Relaxed surfaces of Bi2Sn2O7 (Cc)

Miller indices refer to the conventional cell with roughly a = 13.2 Å, b = 7.6 Å, c = 13.2 Å, beta = 109.9°. A slab's termination, or an adsorbate's site, needn't be the most stable one. Unless it was free, the lattice is the bulk crystal's, which may come from another functional.

A (10-1) slab (16 Bi, 56 O and 16 Sn atoms), relaxed in r2SCAN with the first 42 atoms held:
88
Lattice="7.5632 0 0 0 15.1264 0 0 0 26.1821" pbc="T T F"
O 3.349 1.823 10.848
O 0.432 9.387 10.848
O 0.396 1.869 10.852
O 0.381 5.024 10.908
O 3.385 9.432 10.852
O 3.4 12.587 10.908
O 3.441 4.825 11.016
O 0.341 12.388 11.016
O 5.637 7.16 11.218
O 5.708 14.724 11.218
O 1.802 7.189 11.484
O 1.979 14.752 11.484
Bi 5.351 5.153 12.128
Bi 5.994 12.716 12.128
Sn 1.871 1.546 12.298
Sn 1.883 5.285 12.29
Sn 1.911 9.11 12.298
Sn 1.899 12.848 12.29
Bi 5.704 1.326 12.633
Bi 5.641 8.889 12.633
O 1.71 3.413 13.087
O 2.071 10.976 13.087
O 0.294 1.06 13.544
O 3.475 5.668 13.549
O 3.487 8.623 13.544
O 0.306 13.231 13.549
O 3.451 1.136 13.57
O 0.331 8.699 13.57
O 0.471 5.661 13.755
O 3.311 13.224 13.755
O 5.712 3.436 13.917
O 5.633 10.999 13.917
O 5.693 7.323 14.207
O 5.652 14.886 14.207
Bi 0.12 3.774 14.886
Bi 3.661 11.337 14.886
Sn 3.776 7.138 14.963
Sn 0.034 7.25 15.018
Sn 0.006 14.701 14.963
Sn 3.748 14.813 15.018
Bi 3.979 3.432 15.321
Bi 7.366 10.995 15.321
Bi 2.046 4.945 7.378
Bi 1.736 12.509 7.378
O 4.028 4.535 8.093
O 7.317 12.098 8.093
O 7.519 5.09 8.306
O 3.825 12.654 8.306
O 6.777 1.845 8.45
O 4.568 9.408 8.45
O 2.086 6.787 8.512
O 1.696 14.35 8.512
O 1.847 3.311 8.803
O 1.935 10.874 8.803
Bi 7.386 0.165 9.534
Sn 7.448 3.439 9.492
Bi 3.958 7.728 9.534
Sn 3.897 11.002 9.492
Sn 3.746 3.381 9.668
Bi 0.283 6.883 9.733
Sn 0.036 10.944 9.668
Bi 3.499 14.446 9.733
O 5.643 3.588 10.44
O 5.702 11.151 10.44
O 1.899 7.411 15.759
O 1.883 14.974 15.759
O 4.15 5.605 16.228
O 7.175 5.626 16.234
O 4.17 13.189 16.234
O 7.194 13.168 16.228
O 7.245 1.074 16.31
O 4.1 8.637 16.31
O 4.299 1.213 16.406
O 1.894 3.093 16.425
O 7.046 8.776 16.406
O 1.888 10.656 16.425
O 5.323 3.492 17.3
O 6.022 11.055 17.3
Bi 1.526 1.388 17.522
Sn 5.671 5.453 17.477
Bi 2.256 8.951 17.522
Sn 5.674 13.017 17.477
Sn 5.834 1.402 17.698
Sn 5.511 8.965 17.698
O 5.725 7.072 18.533
O 5.62 14.635 18.533
O 7.336 1.99 18.779
O 4.009 9.553 18.779

A (001) slab (32 Bi, 112 O and 32 Sn atoms), relaxed in r2SCAN with the first 76 atoms held:
176
Lattice="15.1264 0 0 7.5632 13.1999 0 0 0 26.9432" pbc="T T F"
O 3.311 0.077 11.265
O 10.874 0.077 11.265
O 5.761 3.941 11.318
O 13.324 3.941 11.318
O 7.092 6.676 11.265
O 14.655 6.676 11.265
O 9.543 10.54 11.318
O 17.106 10.54 11.318
O 4.088 6.505 11.377
O 11.651 6.505 11.377
O 7.869 13.105 11.377
O 15.433 13.105 11.377
O 9.489 3.739 11.494
O 17.053 3.739 11.494
O 13.271 10.339 11.494
O 20.834 10.339 11.494
Bi 3.661 2.087 12.16
Bi 11.225 2.087 12.16
Bi 7.366 2.639 12.19
Bi 14.929 2.639 12.19
Bi 7.443 8.687 12.16
Bi 15.006 8.687 12.16
Bi 11.147 9.239 12.19
Bi 18.711 9.239 12.19
Sn 5.68 5.694 12.414
Sn 13.243 5.694 12.414
Sn 9.462 12.294 12.414
Sn 17.025 12.294 12.414
Bi 9.775 5.636 12.615
Bi 17.339 5.636 12.615
Bi 13.557 12.236 12.615
Bi 21.12 12.236 12.615
O 5.633 1.487 12.993
O 13.196 1.487 12.993
O 9.414 8.087 12.993
O 16.978 8.087 12.993
O 7.182 4.712 13.421
O 14.745 4.712 13.421
O 10.964 11.312 13.421
O 18.527 11.312 13.421
O 2.071 0.821 13.489
O 9.634 0.821 13.489
O 4.122 4.915 13.522
O 11.686 4.915 13.522
O 5.853 7.421 13.489
O 13.416 7.421 13.489
O 7.904 11.515 13.522
O 15.467 11.515 13.522
O 9.481 5.124 14.922
O 17.045 5.124 14.922
O 13.263 11.724 14.922
O 20.826 11.724 14.922
O 7.894 2.525 15.075
O 15.457 2.525 15.075
O 11.675 9.125 15.075
O 19.239 9.125 15.075
O 3.487 2.547 15.152
O 11.05 2.547 15.152
O 7.269 9.147 15.152
O 14.832 9.147 15.152
Sn 7.597 4.542 15.429
Sn 15.161 4.542 15.429
Sn 11.379 11.142 15.429
Sn 18.942 11.142 15.429
Sn 1.911 1.248 15.47
Sn 9.474 1.248 15.47
Bi 5.641 1.648 15.458
Bi 13.204 1.648 15.458
Sn 5.692 7.848 15.47
Sn 13.256 7.848 15.47
Bi 9.422 8.248 15.458
Bi 16.985 8.248 15.458
Sn 3.776 4.561 15.553
Sn 11.339 4.561 15.553
Sn 7.558 11.161 15.553
Sn 15.121 11.161 15.553
O 12.303 0.982 7.565
O 13.51 1.625 8.047
O 16.509 8.258 8.068
O 1.783 0.813 8.712
O 9.398 0.81 8.709
O 5.594 7.396 8.711
O 13.262 7.426 8.656
O 10.964 11.41 8.834
O 4.075 4.814 8.892
O 7.252 4.771 8.874
O 11.733 4.759 8.904
O 14.817 4.83 8.871
O 18.534 11.339 8.887
O 7.795 11.447 8.913
O 15.454 11.36 8.898
Sn 11.266 0.226 9.205
Sn 7.439 6.779 9.249
Sn 15.178 7.014 9.181
Sn 16.946 9.933 9.243
Sn 3.616 0.179 9.26
Sn 13.27 3.428 9.296
Sn 5.641 3.544 9.312
Bi 9.601 3.887 9.266
Bi 16.881 3.908 9.289
O 9.529 6.135 9.312
Sn 9.404 10.17 9.308
Bi 13.39 10.444 9.271
Bi 20.732 10.544 9.298
O 13.25 12.745 9.307
Sn 7.665 0.18 9.407
Sn 15.084 0.281 9.365
Sn 11.521 6.8 9.395
Sn 18.943 6.801 9.396
O 16.998 6.088 9.675
O 4.167 2.113 9.76
O 7.132 2.129 9.829
O 7.954 8.731 9.775
O 10.94 8.744 9.795
O 20.745 12.682 9.772
O 11.64 2.231 9.934
O 18.529 8.755 9.928
O 14.918 2.29 9.976
O 15.185 8.972 10.035
O 9.458 10.465 15.675
O 13.244 3.829 15.755
O 17.045 10.446 15.776
O 5.686 3.83 15.851
O 7.232 6.469 15.975
O 11.737 6.516 16.038
O 10.938 13.097 16.029
O 18.498 13.074 16.04
O 4.237 6.493 16.074
O 14.74 6.475 16.063
O 8.03 13.114 16.122
O 15.527 13.111 16.063
O 15.409 4.334 17.417
O 11.972 11.037 17.381
O 9.543 1.596 17.531
O 7.828 4.216 17.473
O 3.446 4.254 17.543
O 5.697 8.207 17.478
O 13.197 8.315 17.475
O 19.327 11.043 17.532
O 6.961 11.184 17.493
O 5.553 1.421 17.627
O 13.186 1.568 17.649
O 11.054 4.138 17.56
O 17.1 8.105 17.637
O 14.963 10.894 17.588
O 1.75 1.66 17.7
O 9.393 8.543 17.73
Bi 11.121 0.109 18.272
Bi 7.754 13.097 18.257
Sn 16.954 3.542 18.379
Bi 7.812 6.393 18.405
Bi 15.153 6.368 18.449
Bi 4.098 6.963 18.448
Bi 11.552 12.884 18.352
Bi 15.143 13.183 18.406
Bi 11.602 7.188 18.45
Sn 20.711 9.924 18.527
Bi 6.043 3.4 18.676
Sn 13.351 10.024 18.727
O 9.451 11.871 18.741
Sn 9.425 3.345 18.76
Bi 12.702 3.411 18.778
Bi 16.78 9.865 18.885
O 5.914 5.707 19.048
O 13.205 5.82 19.012
O 16.982 12.305 19.05
Bi 9.253 9.815 19.42
O 13.267 11.962 19.44
O 7.749 2.442 19.494
O 9.203 5.191 19.507
O 19.269 8.907 19.496
O 11.784 9.077 19.576
O 14.933 9.091 19.594
O 11.014 2.501 19.683
O 16.495 4.737 19.808
O 7.124 9.777 19.755
